Relaxed surfaces of AlTaO4 (I41md)

Miller indices refer to the conventional cell with roughly a = 6.4 Å, c = 5.9 Å. A slab's termination, or an adsorbate's site, needn't be the most stable one. Unless it was free, the lattice is the bulk crystal's, which may come from another functional.

A (110) slab (4 Al, 16 O and 4 Ta atoms), relaxed in r2SCAN:
24
Lattice="5.4461 0 0 -2.2349 4.9664 0 0 0 23.5866" pbc="T T F"
O 4.113 0.765 7.43
O 0.2 3.448 7.405
Ta -0.971 2.334 8.318
Al 0.581 4.911 8.469
O 2.687 1.757 9.174
O -1.102 4.317 9.205
O 0.082 1.756 9.758
O 1.625 4.188 9.802
Al 1.665 2.417 10.58
Ta 3.25 4.815 10.691
O 1.612 0.779 11.502
O 3.199 3.14 11.562
O 0.476 3.14 12.024
O 4.335 0.779 12.085
Ta 0.527 4.815 12.896
Al -1.058 2.417 13.007
O 2.805 1.756 13.829
O -1.098 4.188 13.785
O -0.036 1.757 14.413
O 1.621 4.317 14.382
Al -2.142 4.911 15.117
Ta 1.752 2.334 15.268
O 1.39 0.765 16.156
O 2.923 3.448 16.182

A (110) slab with OH added as an adsorbate (4 Al, 1 H, 17 O and 4 Ta atoms, net moment 1 μB), relaxed in r2SCAN with the first 14 atoms held:
26
Lattice="5.4461 0 0 -2.2349 4.9664 0 0 0 23.5866" pbc="T T F"
O 4.113 0.765 6.18
O 0.2 3.448 6.155
Ta -0.971 2.334 7.068
Al 0.581 4.911 7.219
O 2.687 1.757 7.924
O -1.102 4.317 7.955
O 0.082 1.756 8.508
O 1.625 4.188 8.552
Al 1.665 2.417 9.33
Ta 3.25 4.815 9.441
O 1.612 0.779 10.252
O 3.199 3.14 10.312
O 4.335 0.779 10.835
O 0.476 3.14 10.774
Al 4.344 2.41 11.739
Ta 0.546 4.829 11.658
O -1.077 4.12 12.527
O 2.776 1.743 12.614
O -0.033 1.676 13.125
O 1.671 4.277 13.109
Al -2.146 4.845 13.763
Ta 1.587 2.27 14.118
O 1.416 0.597 14.865
O 3.091 3.339 14.893
H 0.314 4.228 15.438
O 0.738 3.346 15.508

A (110) slab with OH added as an adsorbate (4 Al, 1 H, 17 O and 4 Ta atoms, net moment 1 μB), relaxed in r2SCAN with the first 14 atoms held:
26
Lattice="5.4461 0 0 -2.2349 4.9664 0 0 0 23.5866" pbc="T T F"
O 4.113 0.765 6.18
O 0.2 3.448 6.155
Ta -0.971 2.334 7.068
Al 0.581 4.911 7.219
O 2.687 1.757 7.924
O -1.102 4.317 7.955
O 0.082 1.756 8.508
O 1.625 4.188 8.552
Al 1.665 2.417 9.33
Ta 3.25 4.815 9.441
O 1.612 0.779 10.252
O 3.199 3.14 10.312
O 4.335 0.779 10.835
O 0.476 3.14 10.774
Al 4.353 2.42 11.631
Ta 0.413 4.809 11.732
O 2.81 1.763 12.6
O -1.057 4.055 12.566
O -0.007 1.524 12.88
O 1.601 4.292 13.248
Ta 2.178 2.621 14.197
Al 5.002 0.512 14.32
O 0.795 1.738 15.044
O 3.613 1.412 15.117
O 3.007 3.956 15.222
H 3.954 1.912 15.869

A (110) slab with OH added as an adsorbate (4 Al, 1 H, 17 O and 4 Ta atoms, net moment 1 μB), relaxed in r2SCAN with the first 14 atoms held:
26
Lattice="5.4461 0 0 -2.2349 4.9664 0 0 0 23.5866" pbc="T T F"
O 4.113 0.765 6.18
O 0.2 3.448 6.155
Ta -0.971 2.334 7.068
Al 0.581 4.911 7.219
O 2.687 1.757 7.924
O -1.102 4.317 7.955
O 0.082 1.756 8.508
O 1.625 4.188 8.552
Al 1.665 2.417 9.33
Ta 3.25 4.815 9.441
O 1.612 0.779 10.252
O 3.199 3.14 10.312
O 4.335 0.779 10.835
O 0.476 3.14 10.774
Al -1.049 2.426 11.731
Ta 0.51 4.807 11.658
O 2.856 1.753 12.568
O -1.104 4.215 12.559
O 1.647 4.26 13.094
O 0.005 1.798 13.164
Al 0.028 0.001 13.975
Ta 1.765 2.313 13.965
O 1.549 0.711 14.842
O 2.933 3.395 14.989
H 3.42 0.344 15.386
O 4.386 0.5 15.445

A (110) slab with OH added as an adsorbate (4 Al, 1 H, 17 O and 4 Ta atoms, net moment 1 μB), relaxed in r2SCAN with the first 14 atoms held:
26
Lattice="5.4461 0 0 -2.2349 4.9664 0 0 0 23.5866" pbc="T T F"
O 4.113 0.765 6.18
O 0.2 3.448 6.155
Ta -0.971 2.334 7.068
Al 0.581 4.911 7.219
O 2.687 1.757 7.924
O -1.102 4.317 7.955
O 0.082 1.756 8.508
O 1.625 4.188 8.552
Al 1.665 2.417 9.33
Ta 3.25 4.815 9.441
O 1.612 0.779 10.252
O 3.199 3.14 10.312
O 4.335 0.779 10.835
O 0.476 3.14 10.774
Al 4.341 2.419 11.737
Ta 0.544 4.83 11.658
O -1.094 4.153 12.508
O 2.771 1.73 12.606
O -0.049 1.713 13.109
O 1.643 4.283 13.148
Al -2.158 4.852 13.776
Ta 1.591 2.283 14.086
O 3.226 3.243 14.789
O 1.3 0.675 14.895
O 1.118 3.448 15.637
H 1.214 3.07 16.519
